Relaxed surfaces of Nb3As (P42/n)

Miller indices refer to the conventional cell with roughly a = 10.3 Å, c = 5.2 Å. A slab's termination, or an adsorbate's site, needn't be the most stable one. Unless it was free, the lattice is the bulk crystal's, which may come from another functional.

A (130) slab (32 As and 96 Nb atoms), relaxed in r2SCAN+rVV10:
128
Lattice="5.2135 0 0 0 32.5199 0 0 0 28.1348" pbc="T T F"
Nb 3.784 24.686 7.764
Nb 1.229 23.383 7.921
As 0.196 1.852 8.257
Nb 3.883 3.996 8.33
As 5.062 18.167 8.256
Nb 1.264 20.427 8.259
Nb 2.776 1.422 8.434
Nb 2.481 17.687 8.482
As 2.557 10.671 8.699
Nb 3.709 22.235 8.726
As 2.729 27.02 8.681
Nb 1.634 6.019 8.889
Nb 4.078 12.821 9.117
As 2.784 15.203 9.124
Nb 0.159 15.713 9.131
Nb 1.163 29.119 9.157
As 2.46 31.494 9.207
Nb 5.082 31.954 9.164
Nb 0.02 10.343 9.444
Nb 0.079 26.545 9.406
As 5.136 7.78 9.836
Nb 3.798 19.996 9.812
Nb 1.36 3.723 9.858
Nb 1.427 13.134 9.914
As 5.105 24.05 10.022
Nb 3.825 29.413 9.951
Nb 2.556 8.38 10.103
Nb 2.502 24.668 10.17
Nb 4.007 5.461 10.313
Nb 1.162 21.757 10.381
Nb 3.965 2.28 10.633
Nb 1.225 18.58 10.624
Nb 1.245 0.885 10.994
Nb 3.966 17.143 10.955
Nb 2.733 11.099 11.365
Nb 4.052 14.075 11.378
Nb 2.537 27.381 11.403
Nb 1.198 30.341 11.432
Nb 1.329 6.358 11.732
As 0.096 11.714 11.67
Nb 1.501 15.772 11.698
As 5.171 27.984 11.668
Nb 3.852 22.585 11.814
Nb 3.732 32.013 11.775
As 2.692 4.131 12.132
Nb 5.139 9.156 12.135
As 2.513 20.374 12.138
Nb 0.104 25.453 12.222
Nb 0.09 3.857 12.667
As 2.498 8.833 12.703
Nb 5.117 20.114 12.694
As 2.731 25.12 12.778
Nb 3.847 6.66 13.08
Nb 1.456 13.479 13.051
As 0.144 17.556 13.126
Nb 1.364 22.941 13.14
Nb 3.795 29.744 13.114
As 5.071 1.302 13.163
Nb 2.486 1.85 13.461
Nb 2.723 18.103 13.455
Nb 4.067 15.291 13.587
Nb 1.161 31.565 13.648
Nb 3.974 12.054 13.876
Nb 1.262 28.331 13.917
Nb 1.262 10.693 14.218
Nb 3.974 26.97 14.259
Nb 1.161 7.459 14.486
Nb 4.067 23.733 14.548
Nb 2.486 4.654 14.674
Nb 2.723 20.921 14.679
As 5.071 5.202 14.972
Nb 3.795 9.28 15.021
Nb 1.364 16.083 14.995
As 0.144 21.468 15.009
Nb 1.456 25.545 15.083
Nb 3.847 32.364 15.055
As 2.731 13.904 15.357
Nb 5.117 18.91 15.441
As 2.498 30.191 15.432
Nb 0.09 2.647 15.468
Nb 0.104 13.571 15.913
As 2.692 2.373 16.003
As 2.513 18.65 15.997
Nb 5.139 29.868 16
Nb 3.852 16.439 16.321
Nb 1.329 0.146 16.403
Nb 3.732 7.011 16.36
Nb 1.501 23.252 16.437
As 5.171 11.04 16.466
As 0.096 27.31 16.464
Nb 1.198 8.683 16.703
Nb 2.537 11.643 16.732
Nb 4.052 24.949 16.757
Nb 2.733 27.925 16.77
Nb 1.245 5.619 17.14
Nb 3.966 21.88 17.18
Nb 3.965 4.224 17.502
Nb 1.225 20.444 17.511
Nb 4.007 1.043 17.822
Nb 1.162 17.266 17.754
Nb 2.502 14.356 17.965
Nb 2.556 30.644 18.032
As 5.105 14.974 18.112
Nb 3.825 9.611 18.184
Nb 1.427 25.89 18.221
Nb 1.36 2.781 18.277
Nb 3.798 19.028 18.322
As 5.136 31.244 18.299
Nb 0.079 12.479 18.729
Nb 0.02 28.681 18.691
As 2.46 7.53 18.928
Nb 5.082 7.07 18.971
Nb 1.163 9.905 18.978
Nb 0.159 23.311 19.004
As 2.784 23.821 19.011
Nb 4.078 26.203 19.018
Nb 1.634 0.485 19.246
Nb 3.709 16.789 19.409
As 2.557 28.353 19.436
As 2.729 12.004 19.454
Nb 2.776 5.082 19.701
Nb 2.481 21.337 19.653
Nb 3.883 2.508 19.805
As 0.196 4.652 19.878
Nb 1.264 18.597 19.876
As 5.062 20.857 19.879
Nb 1.229 15.64 20.214
Nb 3.784 14.338 20.371

A (100) slab (8 As and 24 Nb atoms), relaxed in r2SCAN+rVV10 with the first 13 atoms held:
32
Lattice="5.2135 0 0 0 10.2837 0 0 0 24.495" pbc="T T F"
Nb 1.356 9.911 10.353
As 2.498 2.355 10.475
Nb 3.963 5.713 10.55
Nb 1.251 4.571 11.296
As 2.715 7.929 11.372
Nb 3.857 0.373 11.494
Nb 0.101 7.83 11.963
Nb 3.789 3.438 12.532
Nb 1.183 1.608 12.627
As 5.105 5.591 13.278
Nb 2.506 6.182 13.377
Nb 2.506 9.244 13.612
As 5.105 9.835 13.711
Nb 3.929 6.634 7.795
Nb 1.663 8.802 7.752
As 5.208 0.578 8.006
Nb 2.617 0.919 8.299
As 0.271 4.616 8.456
Nb 2.862 4.184 8.698
Nb 4.081 8.67 9.216
Nb 1.402 6.87 9.342
Nb 5.107 2.466 9.859
Nb 1.214 3.443 14.328
Nb 3.779 1.739 14.425
Nb 0.038 7.626 15.005
Nb 3.823 4.684 15.407
Nb 1.218 0.616 15.603
As 2.668 7.534 15.806
Nb 1.215 5.256 16.101
Nb 3.867 10.095 16.166
As 2.495 2.706 16.828
Nb 5.101 2.656 16.85

A (211) slab (24 As and 72 Nb atoms), relaxed in r2SCAN+rVV10:
96
Lattice="11.5298 0 0 4.7148 13.8653 0 0 0 25.9958" pbc="T T F"
As 5.152 12.189 7.537
Nb 12.706 13.01 7.91
Nb 6.424 9.932 8.225
Nb 14.377 11.16 8.379
As 10.163 2.947 8.453
Nb 7.162 7.256 8.658
Nb 9.562 12.095 8.657
Nb 10.679 0.309 8.772
As 13.197 8.845 8.852
Nb 7.942 1.639 9.006
As 9.762 6.534 8.985
Nb 4.461 8.478 9.043
Nb 1.111 2.212 9.23
Nb 9.064 9.073 9.178
Nb 6.805 13.374 9.242
Nb 4.651 1.171 9.299
As 5.956 3.426 9.857
Nb 11.563 4.769 9.912
Nb 11.674 10.863 9.942
Nb 3.283 3.806 9.979
Nb 8.358 4.431 9.958
As 11.347 13.46 10.048
Nb 2.52 6.672 10.137
As 7.754 11.147 10.156
Nb 4.954 11.448 10.194
Nb 5.579 6.051 10.407
Nb 11.413 7.855 10.609
Nb 13.868 13.166 10.662
As 2.759 1.328 11.047
Nb 10.12 2.346 11.101
Nb 6.568 9.021 11.105
Nb 14.163 10.029 11.128
Nb 8.415 7.127 11.375
Nb 9.169 13.134 11.396
Nb 0.352 0.388 11.669
Nb 7.218 1.582 11.685
As 4.202 7.993 11.656
Nb 9.479 10.071 11.897
Nb 1.453 3.362 12.113
As 12.548 6.033 12.114
Nb 4.585 2.724 12.346
Nb 7.087 4.453 12.449
Nb 10.24 4.929 12.44
Nb 6.736 11.82 12.411
As 12.013 9.663 12.547
As 15.409 12.004 12.505
Nb 11.722 12.238 12.53
Nb 3.582 5.454 12.609
As 8.946 2.813 13.449
Nb 5.848 7.022 13.387
Nb 9.237 0.239 13.466
As 5.55 0.472 13.491
Nb 13.872 8.023 13.546
Nb 2.694 0.656 13.585
Nb 10.72 7.547 13.556
Nb 4.845 9.752 13.65
As 8.411 6.443 13.882
Nb 7.976 9.115 13.883
Nb 11.48 2.405 14.098
As 5.227 4.483 14.34
Nb 13.741 10.894 14.311
Nb 9.078 12.088 14.327
Nb 12.544 5.349 14.621
Nb 4.976 13.207 14.6
Nb 6.797 2.447 14.867
Nb 2.861 3.455 14.891
Nb 10.839 10.13 14.895
As 6.671 11.148 14.949
Nb 11.806 13.176 15.334
Nb 9.546 4.621 15.387
Nb 3.85 6.425 15.589
Nb 4.475 1.028 15.802
As 1.676 1.329 15.84
Nb 6.909 5.804 15.859
As 14.327 12.882 15.947
Nb 12.602 8.045 16.038
Nb 6.147 8.67 16.017
Nb 9.286 1.613 16.054
Nb 9.397 7.707 16.084
As 3.474 9.05 16.139
Nb 4.778 11.305 16.697
Nb 11.895 3.403 16.817
Nb 8.318 10.264 16.766
Nb 7.34 12.967 16.754
Nb 4.969 3.998 16.953
As 11.198 5.942 17.011
Nb 13.017 10.837 16.99
As 7.762 3.631 17.144
Nb 10.28 12.167 17.223
Nb 11.398 0.381 17.339
Nb 2.268 5.22 17.337
As 10.796 9.529 17.543
Nb 6.582 1.316 17.617
Nb 3.006 2.544 17.77
Nb 12.968 13.331 18.086
As 4.278 0.287 18.459

A (211) slab (40 As and 120 Nb atoms), relaxed in r2SCAN+rVV10:
160
Lattice="11.5298 0 0 4.7148 13.8653 0 0 0 32.8936" pbc="T T F"
As 5.16 12.173 7.556
Nb 12.717 13.013 7.911
Nb 6.437 9.911 8.216
As 10.171 2.928 8.448
Nb 14.37 11.157 8.382
Nb 7.173 7.216 8.648
Nb 9.552 12.092 8.637
Nb 10.681 0.289 8.778
As 13.184 8.837 8.835
Nb 7.942 1.641 9.013
As 9.769 6.512 8.985
Nb 4.473 8.462 8.991
Nb 1.128 2.192 9.245
Nb 9.07 9.052 9.167
Nb 4.641 1.198 9.336
Nb 6.817 13.36 9.257
As 5.962 3.416 9.92
Nb 11.572 4.748 9.883
Nb 11.633 10.862 9.941
Nb 3.284 3.801 9.994
Nb 8.37 4.407 9.98
As 11.33 13.459 10.032
Nb 2.525 6.667 10.108
As 7.77 11.137 10.147
Nb 4.959 11.412 10.207
Nb 5.6 6.038 10.404
Nb 11.418 7.84 10.62
Nb 13.845 13.155 10.666
As 2.77 1.302 11.082
Nb 10.129 2.316 11.091
Nb 6.621 8.993 11.079
Nb 14.135 10.021 11.108
Nb 8.425 7.087 11.385
Nb 9.181 13.124 11.416
As 4.246 7.996 11.569
Nb 0.359 0.379 11.658
Nb 7.196 1.549 11.707
Nb 9.475 10.066 11.902
Nb 1.461 3.319 12.135
As 12.548 5.967 12.064
Nb 4.574 2.701 12.434
Nb 10.228 4.904 12.406
Nb 6.752 11.829 12.401
Nb 7.054 4.481 12.527
As 15.397 12.037 12.482
Nb 11.695 12.235 12.545
Nb 3.598 5.412 12.62
As 11.992 9.642 12.562
Nb 13.868 7.911 13.323
As 8.933 2.777 13.417
Nb 5.814 7.036 13.383
Nb 4.886 9.838 13.413
Nb 9.23 0.211 13.48
As 5.544 0.45 13.54
Nb 10.698 7.515 13.501
Nb 2.662 0.672 13.635
Nb 7.952 9.126 13.855
Nb 11.468 2.384 14.043
As 8.35 6.473 13.951
Nb 13.693 10.957 14.218
As 5.204 4.461 14.426
Nb 9.027 12.113 14.362
Nb 12.565 5.322 14.574
Nb 4.94 13.203 14.611
Nb 6.807 2.395 14.856
Nb 10.755 10.241 14.855
Nb 2.802 3.457 15.044
As 6.62 11.134 14.964
Nb 9.604 4.605 15.263
Nb 11.818 13.199 15.416
As 3.43 9.061 15.488
Nb 3.855 6.43 15.599
Nb 4.437 1.032 15.849
As 1.541 1.304 15.887
Nb 12.593 8.066 15.883
Nb 9.31 1.514 16.004
As 14.344 12.79 16.047
Nb 6.874 5.763 16.062
Nb 9.432 7.679 16.137
Nb 5.978 8.53 16.072
As 11.331 5.924 16.846
Nb 8.166 10.184 16.821
Nb 4.712 11.035 16.756
Nb 7.271 12.951 16.831
Nb 11.649 3.334 16.889
As 7.889 3.544 17.007
Nb 4.992 3.816 17.044
Nb 13.082 10.648 17.01
Nb 10.289 12.284 17.295
As 10.715 9.653 17.405
Nb 2.327 5.515 17.478
Nb 11.356 0.244 17.63
Nb 6.628 1.391 17.849
As 7.524 7.58 17.93
Nb 2.623 2.454 18.038
Nb 3.39 8.473 18.039
Nb 9.205 5.512 18.282
Nb 13.11 13.392 18.32
As 4.226 0.388 18.467
Nb 5.118 6.601 18.532
Nb 11.982 7.757 18.676
Nb 9.491 2.465 18.85
As 5.794 12.242 18.943
Nb 6.193 9.588 19.039
Nb 6.767 4.177 19.259
As 3.886 4.399 19.353
Nb 11.729 4.637 19.413
Nb 14.976 11.199 19.393
As 12.027 2.071 19.476
Nb 9.259 8.876 19.481
Nb 8.33 11.678 19.51
Nb 11.807 10.803 19.571
Nb 2.449 6.479 20.349
As 13.682 9.073 20.332
Nb 10.546 13.302 20.273
Nb 2.376 0.368 20.366
As 10.277 6.677 20.412
Nb 4.855 2.148 20.46
Nb 7.392 6.885 20.493
Nb 15.447 13.81 20.488
Nb 7.969 1.53 20.759
As 13.127 12.747 20.829
Nb 4.669 8.649 20.992
Nb 2.234 3.3 21.187
Nb 9.071 4.47 21.236
As 9.899 10.718 21.325
Nb 4.963 5.59 21.478
Nb 5.72 11.627 21.508
Nb 10.831 2.533 21.803
As 6.66 3.547 21.812
Nb 11.539 8.693 21.786
Nb 7.524 9.721 21.815
Nb 11.83 5.559 22.228
Nb 14.256 10.874 22.274
Nb 8.545 12.676 22.489
Nb 9.186 7.302 22.687
As 6.375 7.577 22.747
Nb 11.619 12.047 22.786
Nb 1.06 0.442 22.914
Nb 6.145 1.047 22.9
As 2.814 5.255 22.861
Nb 9.387 0.101 23.01
As 3.468 1.433 22.974
Nb 14.041 7.852 22.953
Nb 8.302 2.656 23.648
Nb 4.788 3.65 23.558
Nb 7.327 5.354 23.637
Nb 5.075 9.662 23.727
Nb 1.488 3.208 23.88
Nb 9.671 10.252 23.902
As 4.376 12.202 23.908
Nb 10.278 4.559 24.115
As 12.49 9.877 24.058
Nb 6.971 11.498 24.245
Nb 4.593 6.622 24.257
As 10.789 1.921 24.445
Nb 11.304 7.558 24.512
Nb 7.708 8.803 24.677
Nb 12.957 5.701 24.983
As 8.985 6.541 25.337
